Relaxed surfaces of BeHgZn2Te4 (I-42m)

Miller indices refer to the conventional cell with roughly a = 6.1 Å, c = 12.1 Å. A slab's termination, or an adsorbate's site, needn't be the most stable one. Unless it was free, the lattice is the bulk crystal's, which may come from another functional.

A (110) slab (3 Be, 3 Hg, 12 Te and 6 Zn atoms), relaxed in r2SCAN+rVV10 with the first 8 atoms held:
24
Lattice="7.3761 0 0 -2.3155 7.0032 0 0 0 25.2837" pbc="T T F"
Hg 0 0 11.45
Te 0.186 2.806 11.45
Be 2.53 3.502 11.45
Te 2.454 5.946 11.45
Te 3.741 2.627 13.387
Zn 3.688 0 13.61
Zn -1.158 3.502 13.61
Te -1.105 6.129 13.834
Te -0.2 2.492 6.964
Te 2.632 6.411 6.964
Hg 2.147 3.779 7.616
Be 7.051 0.235 7.685
Te -1.081 6.111 9.06
Zn -1.131 3.459 9.229
Zn 1.421 6.991 9.229
Te 3.771 2.605 9.558
Te -0.021 2.446 15.737
Te 2.731 6.255 15.737
Be -2.299 6.992 15.833
Hg 2.653 3.413 15.882
Zn 3.37 0.284 17.407
Zn 5.849 3.714 17.407
Te -1.261 6.242 17.914
Te 3.707 2.651 18.371

A (102) slab (5 Be, 5 Hg, 20 Te and 10 Zn atoms), relaxed in r2SCAN+rVV10:
40
Lattice="6.1096 0 0 0 17.0962 0 0 0 23.0288" pbc="T T F"
Te 1.354 4.473 6.946
Te 1.743 8.745 6.908
Te 1.589 12.675 7.175
Te 1.303 16.95 7.181
Hg 2.693 2.186 7.708
Zn 2.708 6.513 7.743
Be 2.747 10.704 7.795
Zn 2.711 14.896 7.84
Zn 0.166 4.282 9.28
Hg 0.203 8.554 9.254
Te 4.529 10.763 9.349
Zn 0.119 12.788 9.346
Te 4.837 15.034 9.286
Be 0.102 17.071 9.291
Te 4.871 2.033 9.419
Te 4.58 6.319 9.503
Te 1.44 0.085 11.375
Zn 3.168 2.105 11.433
Te 1.78 4.351 11.399
Be 3.191 6.365 11.514
Hg 3.117 14.913 11.514
Te 1.78 8.379 11.63
Zn 3.168 10.625 11.596
Te 1.44 12.645 11.654
Te 4.58 6.411 13.526
Te 4.871 10.697 13.61
Te 4.529 1.966 13.68
Zn 0.166 8.448 13.749
Be 0.102 12.755 13.738
Te 4.837 14.791 13.743
Zn 0.119 17.037 13.683
Hg 0.203 4.175 13.774
Be 2.747 2.025 15.233
Zn 2.711 14.93 15.189
Zn 2.708 6.217 15.286
Hg 2.693 10.543 15.321
Te 1.303 12.876 15.848
Te 1.589 0.054 15.854
Te 1.743 3.984 16.121
Te 1.354 8.257 16.083

A (001) slab (3 Be, 3 Hg, 12 Te and 6 Zn atoms), relaxed in r2SCAN+rVV10 with the first 14 atoms held:
24
Lattice="6.1096 0 0 0 6.1096 0 0 0 32.1956" pbc="T T F"
Te 4.424 1.685 11.615
Te 1.685 4.424 11.615
Hg 0 0 13.109
Be 3.055 3.055 13.109
Te 1.685 1.685 14.602
Te 4.424 4.424 14.602
Zn 3.055 0 16.098
Zn 0 3.055 16.098
Te 4.74 1.37 17.594
Te 1.37 4.74 17.594
Be 0 0 19.087
Hg 3.055 3.055 19.087
Te 1.37 1.37 20.58
Te 4.74 4.74 20.58
Be 0 0 8.487
Te 1.575 1.575 8.499
Te 4.534 4.534 8.499
Zn 3.055 0 10.098
Zn 0 3.055 10.098
Zn 3.055 0 22.106
Zn 0 3.055 22.106
Te 4.275 1.835 23.664
Te 1.835 4.275 23.664
Hg 0 0 23.941

A (103) slab (8 Be, 8 Hg, 32 Te and 16 Zn atoms), relaxed in r2SCAN+rVV10 with the first 22 atoms held:
64
Lattice="11.3605 0 0 3.2857 11.7692 0 0 0 27.6127" pbc="T T F"
Te 4.77 0.09 11.635
Te 6.413 5.975 11.635
Be 7.935 4.128 12.137
Be 9.578 10.012 12.137
Te 10.194 4.919 12.64
Te 11.837 10.804 12.64
Zn 11.973 3.001 12.972
Zn 13.616 8.885 12.972
Te 2.957 4.096 13.476
Te 4.6 9.98 13.476
Hg 4.65 1.874 13.806
Hg 6.292 7.758 13.806
Te 7.248 2.898 14.136
Te 8.891 8.782 14.136
Zn 8.687 0.746 14.641
Zn 10.33 6.631 14.641
Te 11.202 1.466 14.973
Te 12.845 7.351 14.973
Be 3.007 5.504 15.475
Be 4.65 11.388 15.475
Te 3.623 0.41 15.978
Te 5.266 6.295 15.978
Te 7.374 6.131 7.188
Te 5.833 0.346 7.32
Te 13.024 10.596 8.039
Hg 6.961 10.779 8.015
Te 11.428 4.617 8.09
Zn 8.849 4.475 8.359
Zn 10.525 10.243 8.487
Te 3.784 3.714 9.052
Be 1.5 3.176 9.304
Be 2.897 9.047 9.254
Zn 7.164 7.206 9.434
Te 5.291 9.279 9.435
Zn 5.421 1.766 9.623
Te 7.864 2.739 10.115
Te 9.458 8.58 10.149
Hg 11.129 6.281 10.309
Hg 9.498 0.469 10.375
Te 0.771 1.482 10.807
Te 2.388 7.363 10.83
Zn 3.934 5.15 11.221
Zn 5.556 11.158 11.361
Zn 8.693 10.291 16.252
Zn 6.949 4.3 16.39
Te 9.407 5.406 16.783
Te 11.067 11.294 16.806
Hg 11.133 3.164 17.263
Hg 12.743 9.015 17.282
Te 2.344 4.28 17.497
Te 4.01 10.09 17.459
Zn 3.914 2.171 18
Zn 5.29 7.746 18.173
Te 7.948 8.555 18.178
Be 8.005 1.359 18.297
Be 9.871 7.098 18.372
Te 6.33 2.994 18.563
Zn 0.6 0.32 19.094
Zn 2.481 6.244 19.27
Te 9.983 1.884 19.507
Te 11.733 7.748 19.589
Hg 7.247 10.692 19.599
Te 2.781 1.178 20.276
Te 4.596 6.912 20.428
